Relaxed structures: Fm-3m LiCl(100) on I41/a CaMoO4(001)

2 cells of LiCl(100) on 1 of CaMoO4(001), with [010] along [100]; the film is strained by +2.5% and +2.5% in the plane and −1.4% along its normal. The learned potential PET-MAD placed the film on the substrate, for up to three pairs of terminations. DFT then relaxed up to 6 Å on each side of the interface, with the rest of the substrate held and the rest of the film rigid, and the same atoms of each slab alone.

The interface (7 Ca, 16 Cl, 16 Li, 7 Mo and 28 O atoms), relaxed in r2SCAN+rVV10:
74
Lattice="5.2092 0 0 0 5.2092 0 0 0 51.84" pbc="T T F"
O 4.327 1.164 6.78
O 0.876 4.057 6.778
Mo 5.205 0.004 7.753
Ca 2.602 2.605 7.806
O 1.283 0.893 8.657
O 3.923 4.317 8.656
O 3.955 1.758 9.592
O 1.255 3.451 9.595
Ca 2.603 0 10.53
Mo 0 2.604 10.534
O 0.802 1.357 11.506
O 4.406 3.852 11.506
O 3.404 1.343 12.415
O 1.805 3.866 12.415
Ca 0 0 13.383
Mo 2.605 2.605 13.383
O 1.343 1.805 14.351
O 3.866 3.404 14.351
O 3.866 0.799 15.242
O 1.343 4.41 15.242
Mo 2.605 0 16.21
Ca 0 2.605 16.21
O 1.805 1.262 17.178
O 3.404 3.947 17.178
O 4.41 1.262 18.068
O 0.799 3.947 18.068
Mo 0 0 19.036
Ca 2.605 2.605 19.036
O 1.262 0.799 20.004
O 3.947 4.41 20.004
O 3.967 1.804 20.907
O 1.243 3.404 20.907
Mo 0 2.604 21.889
Ca 2.605 5.208 21.861
O 0.848 1.345 22.829
O 4.362 3.862 22.829
O 3.506 1.347 23.705
O 1.704 3.859 23.705
Mo 2.605 2.603 24.612
Ca 0 5.208 24.678
O 1.46 1.678 25.577
O 3.75 3.527 25.577
Cl 3.979 1.154 27.456
Li 1.337 1.397 27.527
Li 3.866 3.813 27.527
Cl 1.231 4.051 27.457
Cl 1.319 1.334 29.992
Li 3.928 1.255 29.966
Li 1.28 3.948 29.966
Cl 3.889 3.87 29.992
Li 1.302 1.299 32.485
Cl 3.906 1.299 32.485
Cl 1.302 3.904 32.485
Li 3.906 3.904 32.485
Cl 1.302 1.299 34.99
Li 3.906 1.299 34.99
Li 1.302 3.904 34.99
Cl 3.906 3.904 34.99
Li 1.302 1.299 37.496
Cl 3.906 1.299 37.496
Cl 1.302 3.904 37.496
Li 3.906 3.904 37.496
Cl 1.302 1.299 40.001
Li 3.906 1.299 40.001
Li 1.302 3.904 40.001
Cl 3.906 3.904 40.001
Li 1.314 1.307 42.542
Cl 3.905 1.297 42.479
Cl 1.301 3.902 42.479
Li 3.919 3.912 42.542
Li 3.909 1.304 44.876
Li 1.305 3.909 44.876
Cl 1.304 1.298 45.049
Cl 3.909 3.903 45.049

The strained slab of Fm-3m LiCl(100) alone (16 Cl and 16 Li atoms), relaxed in r2SCAN+rVV10:
32
Lattice="5.2092 0 0 0 5.2092 0 0 0 30.72" pbc="T T F"
Cl 3.909 1.299 6.555
Cl 1.304 3.903 6.555
Li 1.303 1.301 6.728
Li 3.908 3.906 6.728
Cl 1.304 1.299 9.125
Li 3.909 1.3 9.062
Li 1.304 3.905 9.062
Cl 3.909 3.904 9.125
Li 1.304 1.3 11.601
Cl 3.909 1.3 11.601
Cl 1.304 3.905 11.601
Li 3.909 3.905 11.601
Cl 1.304 1.3 14.107
Li 3.909 1.3 14.107
Li 1.304 3.905 14.107
Cl 3.909 3.905 14.107
Li 1.304 1.3 16.612
Cl 3.909 1.3 16.612
Cl 1.304 3.905 16.612
Li 3.909 3.905 16.612
Cl 1.304 1.3 19.118
Li 3.909 1.3 19.118
Li 1.304 3.905 19.118
Cl 3.909 3.905 19.118
Cl 3.908 1.298 21.595
Cl 1.303 3.903 21.595
Li 1.316 1.308 21.658
Li 3.921 3.913 21.658
Li 3.912 1.306 23.992
Li 1.307 3.91 23.992
Cl 1.307 1.3 24.165
Cl 3.911 3.904 24.165
